Relaxed structures from a DFT study of an N vacancy near the interface of Si3N4 on Si(111)

They can include metastable forms and reference structures, such as a clean host or a free molecule. Learned potentials proposed many of the starting structures, and made any amorphous part.

A periodic cell (H25N82Si172, charge -1), relaxed in r2SCAN:
279
Lattice="11.5491 0 0 0 13.3358 0 -0.9832 0.6514 26.3475" pbc="T T T"
Si 1.576 3.326 0.516
Si 7.424 6.609 0.504
Si 10.965 6.618 0.642
Si 3.529 6.889 0.57
Si 11.256 0.253 0.722
Si 5.305 3.565 0.743
Si 1.745 10.133 0.654
Si 5.646 10.171 0.724
Si 3.493 0.152 0.778
Si 9.314 3.234 0.916
Si 9.295 10.215 0.959
Si 7.459 0.116 1.149
Si 1.545 5.635 1.162
Si 11.265 8.954 1.305
Si 5.413 5.757 1.504
Si 7.44 8.871 1.467
Si 3.644 9.057 1.465
Si 1.572 12.346 1.515
Si 3.476 2.361 1.572
Si 7.245 2.411 1.627
Si 9.204 5.514 1.625
Si 5.438 12.358 1.581
Si 11.297 2.364 1.728
Si 9.435 12.408 1.794
Si 1.624 5.651 3.656
Si 11.292 8.991 3.744
Si 3.605 9.023 3.826
Si 7.425 8.971 3.846
Si 3.543 2.36 3.918
Si 9.284 5.635 3.943
Si 5.487 5.729 3.878
Si 1.625 12.363 3.882
Si 5.459 12.37 3.916
Si 11.302 2.338 4.031
Si 7.355 2.374 3.958
Si 9.413 12.373 4.079
Si 1.662 7.867 4.535
Si 3.537 4.599 4.621
Si 9.367 7.887 4.622
Si 3.551 11.234 4.639
Si 7.41 11.235 4.626
Si 5.46 1.251 4.73
Si 7.362 4.577 4.745
Si 11.275 4.588 4.654
Si 5.495 7.928 4.691
Si 11.312 11.19 4.698
Si 1.662 1.226 4.763
Si 9.315 1.281 4.757
Si 1.674 7.884 6.933
Si 3.571 4.581 7.013
Si 11.276 4.582 7.018
Si 5.497 7.933 7.04
Si 9.363 7.912 6.984
Si -0.247 11.253 7.034
Si 3.578 11.251 6.976
Si 7.403 11.265 6.992
Si 1.673 1.248 7.103
Si 5.493 1.263 7.074
Si 9.325 1.263 7.103
Si 7.407 4.586 7.078
Si 1.674 10.12 7.725
Si 9.34 10.149 7.712
Si 1.64 3.492 7.849
Si -0.252 6.799 7.763
Si 3.585 6.786 7.807
Si 7.419 6.817 7.799
Si 5.489 10.166 7.809
Si 3.598 13.446 7.821
Si 5.501 3.486 7.879
Si 9.339 3.479 7.871
Si -0.274 13.496 7.851
Si 7.393 13.475 7.882
Si 1.684 10.166 10.044
Si 9.346 10.163 10.031
Si -0.239 6.801 10.11
Si 7.411 6.816 10.146
Si 3.629 13.452 10.149
Si 1.643 3.509 10.223
Si 9.339 3.467 10.247
Si 3.62 6.768 10.174
Si 5.493 10.178 10.168
Si -0.26 13.54 10.218
Si 5.554 3.495 10.259
Si 7.395 13.477 10.272
Si -0.257 9.062 10.71
Si 3.555 9.011 10.831
Si 7.442 9.054 10.841
Si 3.599 2.349 10.85
Si 9.349 5.727 10.883
Si 1.69 12.386 10.882
Si 9.367 12.351 10.879
Si 1.677 5.742 11.017
Si -0.28 2.437 11.117
Si 5.546 5.709 11.113
Si 5.472 12.351 11.126
Si 7.438 2.345 11.176
Si -0.272 9.084 12.992
Si 3.606 2.362 13.145
Si 3.486 9.044 13.139
Si 9.359 5.814 13.203
Si 7.402 9.087 13.156
Si 9.385 12.349 13.197
Si 1.684 12.462 13.215
Si 1.781 5.81 13.404
Si -0.285 2.588 13.545
Si 5.607 5.73 13.557
Si 5.41 12.325 13.563
Si 7.473 2.321 13.651
Si 9.369 8.061 13.872
Si -0.189 11.261 13.866
Si 1.67 1.378 14.049
Si 5.441 8.08 13.986
Si 7.458 11.251 14.026
Si 3.65 4.494 14.104
Si 1.535 8.069 14.064
Si -0.247 5.053 14.214
Si 3.402 11.122 14.161
Si 9.543 1.091 14.254
Si 5.319 1.224 14.343
Si 7.651 4.67 14.374
H 7.644 11.036 15.494
N 9.687 8.249 15.586
N 5.383 8.653 15.617
N 0.171 11.24 15.603
N 3.544 3.912 15.715
N 1.957 1.487 15.759
H 7.084 2.221 15.802
N -0.534 5.898 15.827
N 1.045 8.445 15.783
N 3.017 10.443 15.794
N 9.872 13.635 15.81
H 9.355 9.13 15.969
N 4.781 1.258 16.071
N 8.116 4.83 16.072
H 6.115 8.28 16.218
Si 3.351 2.273 16.332
Si -0.417 7.644 16.308
Si 1.346 10.12 16.3
H 1.524 0.827 16.411
Si 4.309 9.547 16.61
Si -0.576 12.428 16.609
H -0.265 3.2 16.699
Si 9.748 5.032 16.669
N 7.159 2.289 16.817
N 10.315 3.423 16.896
Si 8.777 13.41 17.144
N 7.052 13.04 17.228
Si 7.122 3.972 17.308
Si 4.042 4.426 17.307
Si 5.956 1.177 17.369
N 5.648 4.659 17.538
H 3.236 7.614 17.52
H 8.211 7.824 17.52
H 3.533 12.422 17.512
N 5.227 10.566 17.629
N 9.652 11.931 17.56
H 1.997 5.414 17.725
N 0.641 13.072 17.71
N 3.679 8.489 17.791
N 3.283 2.901 17.913
N 10.853 8.19 18.033
N 1.035 10.414 17.993
Si 6.62 11.509 17.977
N 2.938 5.538 18.084
H 0.266 0.545 18.204
N 9.622 5.82 18.198
Si 9.678 2.755 18.329
N 9.43 1.074 18.385
Si 9.303 7.446 18.41
N 7.852 10.347 18.456
N 3.237 12.175 18.451
N 8.187 3.627 18.689
Si 1.574 11.959 18.673
H 10.16 5.396 18.946
N 5.152 1.455 19.01
Si 0.105 9.383 19.012
Si 9.235 11.244 19.03
Si 4.453 11.148 19.124
H 0.164 3.538 19.274
Si 4.45 8.365 19.308
N 6.143 8.09 19.388
N 5.883 12.061 19.419
H 7.358 1.136 19.481
Si 3.786 2.584 19.478
N -0.622 2.952 19.524
Si 7.344 9.27 19.645
Si 3.079 5.583 19.801
Si 8.705 0.689 19.875
H 1.679 1.689 19.938
N 10.388 10.282 19.907
N 8.509 7.822 19.981
Si 5.587 13.565 20.117
Si 7.789 4.14 20.244
N 3.698 7.141 20.179
N 4.134 9.821 20.236
N 8.573 12.351 20.17
N 4.086 4.181 20.331
N 6.633 5.398 20.345
N 1.17 9.029 20.35
N 1.542 11.994 20.403
N 2.456 2.023 20.501
Si 6.891 7.005 20.488
N 1.513 6.114 20.576
Si 2.178 7.705 20.841
H 9.102 7.998 20.805
N 9.167 1.784 21.135
Si 10.345 3.156 21.119
N 9.22 4.503 21.081
N 7.179 10.003 21.154
N 4.37 13 21.208
N 6.743 3.171 21.283
Si 5.535 4.423 21.297
Si 1.385 10.526 21.351
N 6.657 13.831 21.495
Si 7.659 11.681 21.621
Si 2.783 12.539 21.59
Si 10.226 10.363 21.661
N 0.339 3.926 21.855
Si 7.621 1.862 21.965
Si 0.641 5.584 21.953
Si 3.775 9.644 22.02
Si 2.104 1.99 22.218
N 6.672 7.356 22.162
N 2.777 10.959 22.307
N 2.69 8.292 22.381
N 10.664 6.221 22.526
N 9.612 8.931 22.477
Si 6.64 9.006 22.49
N 0.15 10.623 22.471
N 9.087 11.382 22.495
Si 5.467 13.124 22.535
Si 9.408 5.006 22.688
N 2.46 13.694 22.747
N 5.294 5.027 22.95
N 5.089 9.488 23.042
N 6.449 11.859 22.985
N 0.634 1.89 23.188
H 2.544 5.495 23.246
N 3.369 2.721 23.266
N 1.627 5.927 23.345
N 9.936 3.483 23.408
Si 10.357 7.675 23.385
Si 0.09 3.468 23.533
Si 6.563 6.176 23.503
N 7.847 1.659 23.631
N 8.185 5.617 23.639
Si 8.906 10.084 23.635
Si 1.888 7.597 23.773
Si 3.327 1.078 24.02
Si 4.492 3.837 24.035
N 0.323 8.298 24.003
N 7.338 9.604 23.994
N 4.968 13.91 23.955
Si 0.159 10.041 24.113
Si 5.919 10.626 24.05
Si 6.393 1.44 24.562
Si 9.141 2.43 24.596
N 5.711 2.944 24.846
N 10.132 10.267 24.796
Si 0.621 1.612 24.89
Si 8.655 6.857 24.85
H 3.794 8.062 24.983
H 2.03 11.175 25.004
H 6.503 3.538 25.145
N 6.84 6.962 25.123
N 0.627 3.411 25.192
N 2.863 7.702 25.18
H 4.962 12.203 25.241
N 10.46 1.252 25.32
H 3.392 5.51 25.344
N 1.115 10.83 25.266
H 10.079 11.166 25.262
N 2.211 0.944 25.378
N 3.965 4.677 25.42
N 5.026 11.192 25.375
H 7.513 13.086 25.622
N 8.42 3.405 25.686
H 8.098 11.205 25.866
N 6.928 13.875 25.856

A periodic cell (H25N82Si172, charge -1), relaxed in r2SCAN:
279
Lattice="11.5491 0 0 0 13.3358 0 -0.9832 0.6514 26.3475" pbc="T T T"
Si 11.143 6.739 0.106
Si 7.326 6.548 0.277
Si 1.575 3.38 0.531
Si 3.621 6.889 0.546
Si 5.245 3.595 0.739
Si 1.83 10.201 0.672
Si 5.701 10.174 0.708
Si 3.513 0.192 0.78
Si 11.269 0.239 0.77
Si 9.355 10.207 0.933
Si 9.268 3.197 1.099
Si 1.58 5.715 1.065
Si 7.479 0.125 1.152
Si 9.333 5.598 1.181
Si 11.374 8.987 1.217
Si 7.492 8.829 1.382
Si 3.701 9.065 1.447
Si 5.457 5.766 1.535
Si 1.625 12.384 1.536
Si 3.46 2.381 1.602
Si 5.457 12.365 1.558
Si 7.169 2.397 1.655
Si 11.322 2.354 1.758
Si 9.441 12.387 1.802
Si 1.626 5.699 3.589
Si 9.334 5.718 3.658
Si 11.328 9.015 3.677
Si 3.634 9.036 3.807
Si 7.449 8.981 3.772
Si 3.542 2.379 3.939
Si 5.492 5.732 3.879
Si 1.64 12.387 3.897
Si 5.479 12.393 3.898
Si 7.352 2.393 3.975
Si 11.307 2.366 4.054
Si 9.424 12.381 4.083
Si 1.678 7.894 4.511
Si 9.402 7.911 4.542
Si 3.528 4.629 4.599
Si 7.441 4.638 4.632
Si 11.259 4.648 4.566
Si 3.573 11.248 4.625
Si 7.419 11.236 4.605
Si 5.46 1.266 4.74
Si 5.527 7.944 4.662
Si 11.328 11.193 4.681
Si 1.666 1.245 4.779
Si 9.319 1.292 4.752
Si 1.687 7.899 6.909
Si 9.38 7.92 6.922
Si 3.568 4.601 6.991
Si 7.452 4.619 6.993
Si 11.272 4.614 6.954
Si 5.515 7.948 7.014
Si -0.236 11.261 7.018
Si 3.591 11.263 6.965
Si 7.412 11.272 6.976
Si 1.674 1.263 7.114
Si 5.5 1.275 7.079
Si 9.33 1.276 7.098
Si -0.245 6.818 7.736
Si 1.684 10.13 7.712
Si 9.351 10.151 7.689
Si 1.632 3.517 7.823
Si 5.53 3.519 7.821
Si 9.352 3.501 7.841
Si 3.598 6.805 7.785
Si 7.441 6.833 7.765
Si 5.499 10.174 7.801
Si -0.273 13.501 7.846
Si 3.603 13.456 7.821
Si 7.401 13.481 7.876
Si 1.688 10.169 10.035
Si 9.352 10.165 10.016
Si -0.238 6.809 10.088
Si 7.419 6.822 10.119
Si 3.629 13.456 10.148
Si 1.637 3.518 10.204
Si 5.571 3.511 10.218
Si 9.344 3.477 10.224
Si 3.624 6.779 10.155
Si 5.498 10.182 10.163
Si -0.261 13.541 10.214
Si 7.4 13.479 10.269
Si -0.254 9.066 10.709
Si 3.609 2.363 10.819
Si 3.558 9.017 10.831
Si 7.449 9.056 10.83
Si 9.352 5.733 10.869
Si 1.688 12.384 10.88
Si 9.369 12.351 10.884
Si 1.679 5.751 10.997
Si -0.282 2.438 11.107
Si 5.549 5.718 11.091
Si 5.474 12.354 11.124
Si 7.444 2.352 11.161
Si -0.273 9.077 12.998
Si 3.612 2.357 13.12
Si 3.48 9.043 13.143
Si 7.405 9.079 13.149
Si 9.351 5.805 13.191
Si 9.384 12.338 13.208
Si 1.674 12.446 13.215
Si 1.775 5.806 13.387
Si -0.291 2.569 13.542
Si 5.59 5.732 13.541
Si 5.407 12.318 13.563
Si 7.475 2.315 13.652
Si 9.369 8.048 13.877
Si -0.196 11.248 13.89
Si 1.673 1.365 14.021
Si 5.44 8.086 13.986
Si 7.454 11.241 14.029
Si 3.637 4.483 14.089
Si 1.533 8.06 14.072
Si -0.251 5.036 14.194
Si 3.394 11.119 14.174
Si 9.544 1.066 14.291
Si 5.323 1.219 14.337
Si 7.626 4.672 14.356
H 7.642 11.03 15.499
N 9.682 8.229 15.597
N 5.4 8.687 15.61
N 0.153 11.214 15.632
N 1.96 1.454 15.732
N 3.513 3.893 15.698
H 7.113 2.206 15.821
N -0.542 5.879 15.809
N 1.043 8.427 15.799
N 3.011 10.444 15.815
N 9.867 13.595 15.856
H 9.361 9.117 15.974
N 4.784 1.248 16.069
N 8.065 4.859 16.061
H 6.15 8.334 16.201
Si 3.342 2.251 16.315
Si -0.421 7.622 16.317
Si 1.34 10.1 16.325
H 1.547 0.771 16.372
H -0.353 3.161 16.637
Si 9.709 5.032 16.623
Si 4.325 9.565 16.619
Si -0.571 12.4 16.656
N 7.143 2.303 16.836
N 10.227 3.397 16.819
Si 8.793 13.387 17.207
Si 7.073 3.994 17.298
Si 3.989 4.413 17.293
N 7.068 13.041 17.27
Si 5.949 1.176 17.379
N 5.592 4.666 17.519
H 3.237 7.63 17.508
H 8.189 7.825 17.546
H 3.534 12.416 17.541
N 5.248 10.576 17.649
H 1.93 5.392 17.7
N 9.687 11.933 17.675
N 0.671 13.055 17.722
N 3.697 8.493 17.786
N 3.249 2.876 17.896
N 1.014 10.395 18.026
Si 6.635 11.515 18.025
N 2.866 5.513 18.069
N 10.85 8.168 18.054
H 0.322 0.551 18.192
N 9.626 5.81 18.161
Si 9.61 2.775 18.283
N 9.422 1.088 18.431
Si 9.293 7.43 18.412
N 7.869 10.369 18.539
N 3.242 12.156 18.478
N 8.145 3.663 18.687
Si 1.581 11.933 18.698
H 10.291 5.432 18.828
N 5.127 1.448 19.01
H 0.188 3.536 19.129
Si 0.096 9.35 19.055
Si 4.471 11.146 19.149
Si 9.259 11.235 19.147
Si 4.454 8.358 19.307
N -0.652 3.061 19.425
N 6.149 8.114 19.415
H 7.371 1.142 19.539
Si 3.746 2.574 19.467
N 5.892 12.073 19.462
Si 7.369 9.261 19.699
Si 3.031 5.564 19.782
Si 8.719 0.712 19.941
H 1.714 1.504 19.958
N 8.51 7.779 20
N 10.366 10.186 20.018
N 3.685 7.11 20.136
Si 5.564 13.584 20.148
Si 7.745 4.207 20.232
N 4.145 9.812 20.24
N 4.036 4.162 20.302
N 6.554 5.426 20.297
N 8.607 12.368 20.3
N 1.192 9.003 20.371
N 1.541 11.97 20.427
N 2.408 2.012 20.5
Si 6.862 7.011 20.515
N 1.484 6.114 20.614
H 9.124 7.888 20.813
Si 2.205 7.687 20.858
Si 10.341 3.274 20.993
N 9.195 4.589 21.084
N 9.179 1.891 21.151
N 7.278 9.941 21.235
N 4.364 12.969 21.248
N 6.742 3.251 21.283
Si 5.475 4.442 21.281
Si 1.401 10.493 21.365
N 6.566 0.65 21.521
Si 2.78 12.506 21.622
Si 7.763 11.576 21.715
Si 10.248 10.175 21.81
N 0.196 3.983 21.89
Si 7.594 1.95 21.959
Si 0.597 5.634 22.013
Si 3.831 9.642 22.024
Si 2.056 1.96 22.221
N 6.693 7.327 22.19
N 2.79 10.927 22.325
N 2.797 8.256 22.371
N 0.192 10.542 22.508
Si 5.496 13.137 22.544
Si 6.706 8.959 22.59
N 9.157 11.26 22.601
Si 9.319 5.122 22.681
N 10.648 6.261 22.726
N 9.672 8.796 22.834
N 2.394 13.671 22.761
N 5.171 5.016 22.901
N 5.16 9.553 23.021
N 6.543 11.909 22.995
H 2.569 5.493 23.146
N 0.561 1.943 23.193
N 3.324 2.683 23.238
N 1.667 5.928 23.348
N 7.839 1.722 23.631
Si 0.046 3.533 23.589
Si 6.42 6.199 23.568
N 9.877 3.737 23.727
N 8.009 5.473 23.688
Si 2.059 7.593 23.802
Si 10.548 7.627 23.813
Si 8.966 10.049 23.835
Si 3.303 1.063 24.015
Si 4.402 3.844 24
N 4.952 13.884 23.983
N 0.549 8.346 24.111
N 7.359 9.607 24.102
Si 5.968 10.659 24.063
Si 0.287 10.078 24.174
Si 6.359 1.467 24.552
Si 9.128 2.347 24.641
N 5.646 2.956 24.802
Si 0.618 1.646 24.9
N 10.269 10.349 24.898
N 6.01 6.913 25.005
H 4.063 7.52 25.008
H 2.178 11.19 25.048
Si 8.956 4.974 25.142
N 0.641 3.416 25.221
H 6.346 3.604 25.159
N 3.05 7.634 25.181
H 4.915 12.236 25.209
N 10.43 1.274 25.343
H 3.284 5.444 25.342
N 1.227 10.937 25.284
H 10.246 11.279 25.3
N 2.193 0.96 25.378
N 3.817 4.585 25.416
N 5.051 11.236 25.363
H 7.495 13.134 25.602
N 8.408 3.434 25.753
N 7.018 0.656 25.854
H 8.162 11.281 25.851

A periodic cell (H25N82Si172, charge +1), relaxed in r2SCAN:
279
Lattice="11.5491 0 0 0 13.3358 0 -0.9832 0.6514 26.3475" pbc="T T T"
Si 11.179 6.775 0.172
Si 7.397 6.373 0.426
Si 1.558 3.366 0.535
Si 3.632 6.89 0.534
Si 1.817 10.175 0.655
Si 5.677 10.174 0.707
Si 3.512 0.169 0.793
Si 11.259 0.223 0.759
Si 5.169 3.581 0.811
Si 9.315 10.194 0.894
Si 9.355 3.3 1.069
Si 1.604 5.703 1.09
Si 7.49 0.167 1.171
Si 11.338 8.992 1.217
Si 7.466 8.794 1.338
Si 9.409 5.638 1.38
Si 3.686 9.057 1.46
Si 1.61 12.36 1.533
Si 5.429 5.746 1.555
Si 5.475 12.374 1.567
Si 3.411 2.343 1.657
Si 7.233 2.446 1.686
Si 11.327 2.326 1.758
Si 9.429 12.369 1.799
Si 1.651 5.69 3.614
Si 11.322 8.999 3.685
Si 9.373 5.708 3.777
Si 7.444 8.95 3.758
Si 3.631 9.036 3.817
Si 5.499 5.726 3.907
Si 1.638 12.377 3.896
Si 5.485 12.389 3.906
Si 3.526 2.37 3.982
Si 7.347 2.405 4.01
Si 11.298 2.361 4.06
Si 9.421 12.367 4.08
Si 1.681 7.89 4.521
Si 3.538 4.62 4.63
Si 11.302 4.63 4.614
Si 9.399 7.918 4.574
Si 3.574 11.248 4.629
Si 7.42 11.217 4.596
Si 7.445 4.64 4.674
Si 5.521 7.94 4.673
Si 11.329 11.185 4.68
Si 1.649 1.228 4.794
Si 5.456 1.258 4.75
Si 9.315 1.28 4.756
Si 1.687 7.894 6.92
Si 3.576 4.597 7.017
Si 7.455 4.617 7.028
Si 11.286 4.604 6.992
Si 5.516 7.944 7.027
Si 9.378 7.92 6.95
Si -0.237 11.252 7.02
Si 3.593 11.26 6.97
Si 7.413 11.258 6.975
Si 1.667 1.254 7.127
Si 5.502 1.271 7.089
Si 9.328 1.269 7.105
Si -0.242 6.814 7.75
Si 1.686 10.126 7.714
Si 9.352 10.15 7.7
Si 1.642 3.506 7.845
Si 5.534 3.512 7.839
Si 3.599 6.803 7.797
Si 7.439 6.833 7.784
Si 5.499 10.17 7.805
Si 3.602 13.452 7.823
Si 9.357 3.492 7.855
Si -0.277 13.491 7.852
Si 7.401 13.47 7.877
Si 1.688 10.165 10.037
Si 9.352 10.162 10.026
Si -0.236 6.806 10.102
Si 7.419 6.821 10.135
Si 1.643 3.514 10.222
Si 5.574 3.506 10.232
Si 9.346 3.471 10.236
Si 3.625 6.778 10.166
Si 5.499 10.178 10.168
Si -0.264 13.535 10.22
Si 3.629 13.452 10.15
Si 7.4 13.473 10.272
Si -0.253 9.064 10.714
Si 3.613 2.357 10.822
Si 3.558 9.016 10.833
Si 7.448 9.055 10.837
Si 9.353 5.729 10.876
Si 9.368 12.347 10.887
Si 1.687 12.38 10.876
Si 1.681 5.748 11.006
Si -0.281 2.434 11.111
Si 5.55 5.716 11.098
Si 5.474 12.35 11.123
Si 7.447 2.345 11.166
Si -0.274 9.075 13.003
Si 3.615 2.354 13.12
Si 3.48 9.045 13.145
Si 9.352 5.803 13.199
Si 7.405 9.079 13.155
Si 9.382 12.335 13.21
Si 1.673 12.444 13.209
Si 1.777 5.806 13.396
Si -0.289 2.571 13.543
Si 5.593 5.732 13.544
Si 5.408 12.316 13.562
Si 7.477 2.313 13.654
Si 9.368 8.047 13.88
Si -0.195 11.247 13.888
Si 1.672 1.362 14.009
Si 5.439 8.085 13.986
Si 7.453 11.24 14.032
Si 3.642 4.482 14.085
Si 1.535 8.062 14.075
Si -0.25 5.037 14.199
Si 3.394 11.122 14.17
Si 9.546 1.067 14.282
Si 5.327 1.216 14.333
Si 7.625 4.67 14.359
H 7.637 11.03 15.503
N 9.682 8.233 15.602
N 5.395 8.683 15.612
N 0.158 11.219 15.63
N 1.961 1.448 15.719
N 3.527 3.887 15.693
H 7.116 2.213 15.822
N -0.543 5.884 15.815
N 1.047 8.433 15.803
N 3.012 10.452 15.814
N 9.87 13.595 15.847
H 9.374 9.13 15.967
N 4.786 1.239 16.066
N 8.06 4.857 16.067
H 6.149 8.335 16.201
Si 3.342 2.242 16.298
Si -0.417 7.626 16.313
Si 1.342 10.108 16.325
H 1.547 0.77 16.362
H -0.342 3.18 16.636
Si 9.704 5.039 16.626
Si 4.321 9.567 16.611
Si -0.566 12.407 16.649
N 7.144 2.303 16.838
N 10.24 3.412 16.832
Si 8.793 13.385 17.19
Si 7.074 3.991 17.304
Si 3.989 4.403 17.29
N 7.067 13.039 17.267
Si 5.951 1.173 17.369
H 3.217 7.643 17.499
H 8.177 7.854 17.546
N 5.59 4.652 17.55
N 5.248 10.571 17.65
H 3.538 12.433 17.552
H 1.923 5.409 17.655
N 9.691 11.931 17.666
N 0.671 13.064 17.721
N 3.683 8.502 17.784
N 3.237 2.861 17.882
N 1.015 10.409 18.031
Si 6.633 11.518 18.017
N 2.851 5.507 18.052
N 10.85 8.177 18.056
H 0.333 0.572 18.179
N 9.606 5.825 18.163
Si 9.626 2.773 18.285
N 9.422 1.086 18.413
Si 9.289 7.449 18.397
N 7.869 10.374 18.53
N 3.246 12.163 18.487
N 8.158 3.661 18.691
Si 1.581 11.951 18.699
H 10.273 5.458 18.835
N 5.133 1.439 19.015
Si 0.098 9.358 19.05
H 0.168 3.576 19.131
Si 4.471 11.142 19.139
Si 9.263 11.235 19.134
Si 4.436 8.357 19.299
Si 3.742 2.541 19.437
N -0.622 3.021 19.431
N 6.137 8.124 19.405
H 7.368 1.117 19.524
N 5.894 12.063 19.469
Si 7.354 9.28 19.687
Si 3 5.568 19.758
Si 8.728 0.701 19.914
H 1.626 1.663 19.923
N 8.496 7.795 20
N 10.358 10.183 20.019
N 3.673 7.106 20.132
Si 5.593 13.579 20.15
Si 7.784 4.209 20.237
N 4.146 9.812 20.246
N 4.012 4.149 20.256
N 6.58 5.431 20.316
N 8.62 12.364 20.293
N 1.19 9.022 20.376
N 1.55 11.993 20.436
N 2.416 1.964 20.488
Si 6.872 7.024 20.471
N 1.461 6.137 20.617
H 9.112 7.895 20.813
Si 2.195 7.699 20.852
Si 10.365 3.253 21.002
N 9.19 1.872 21.124
N 9.24 4.58 21.08
Si 5.45 4.415 21.185
N 7.243 9.973 21.223
N 6.725 3.235 21.252
N 4.397 13.008 21.28
Si 1.393 10.517 21.362
N 6.631 0.613 21.529
Si 2.805 12.518 21.619
Si 7.747 11.617 21.703
Si 10.234 10.173 21.8
Si 7.626 1.954 21.919
N 0.276 3.972 21.858
Si 0.593 5.631 22.02
Si 3.815 9.652 22.018
Si 2.085 1.938 22.198
N 6.667 7.375 22.175
N 2.786 10.939 22.328
N 2.793 8.264 22.37
N 0.176 10.542 22.505
Si 6.682 9.014 22.564
N 9.127 11.243 22.601
Si 5.523 13.183 22.572
Si 9.336 4.979 22.738
N 5.058 5.056 22.799
N 10.617 6.187 22.814
N 9.651 8.774 22.837
N 2.46 13.672 22.789
N 6.528 11.919 23.031
H 2.598 5.574 23.069
N 5.131 9.543 23.055
N 0.629 1.92 23.198
N 3.349 2.71 23.213
N 1.685 5.942 23.345
Si 6.37 6.138 23.331
N 7.789 5.149 23.382
Si 0.079 3.502 23.534
N 9.936 3.557 23.544
N 7.863 1.811 23.613
Si 2.044 7.606 23.79
Si 10.534 7.603 23.811
Si 8.944 10.033 23.829
Si 4.35 3.912 23.936
N 5.021 0.71 23.995
Si 3.324 1.101 24.029
N 0.521 8.334 24.104
N 7.329 9.581 24.11
Si 5.948 10.671 24.077
Si 0.263 10.07 24.163
Si 6.436 1.589 24.527
Si 9.188 2.446 24.618
N 5.891 3.278 24.754
Si 0.641 1.669 24.905
Si 7.276 4.58 24.904
N 10.245 10.336 24.895
H 4.009 7.92 24.984
H 2.153 11.189 25.028
N 0.657 3.448 25.201
N 6.427 6.146 25.15
N 3.034 7.715 25.172
N 1.207 10.925 25.274
H 10.222 11.274 25.28
H 4.956 12.276 25.254
N 2.221 0.996 25.395
N 10.427 1.341 25.359
N 3.712 4.396 25.436
H 2.708 4.554 25.381
N 5.029 11.266 25.367
H 7.52 13.303 25.579
N 8.416 3.619 25.691
H 5.601 3.253 25.754
H 8.131 11.295 25.82
N 7.053 0.822 25.872
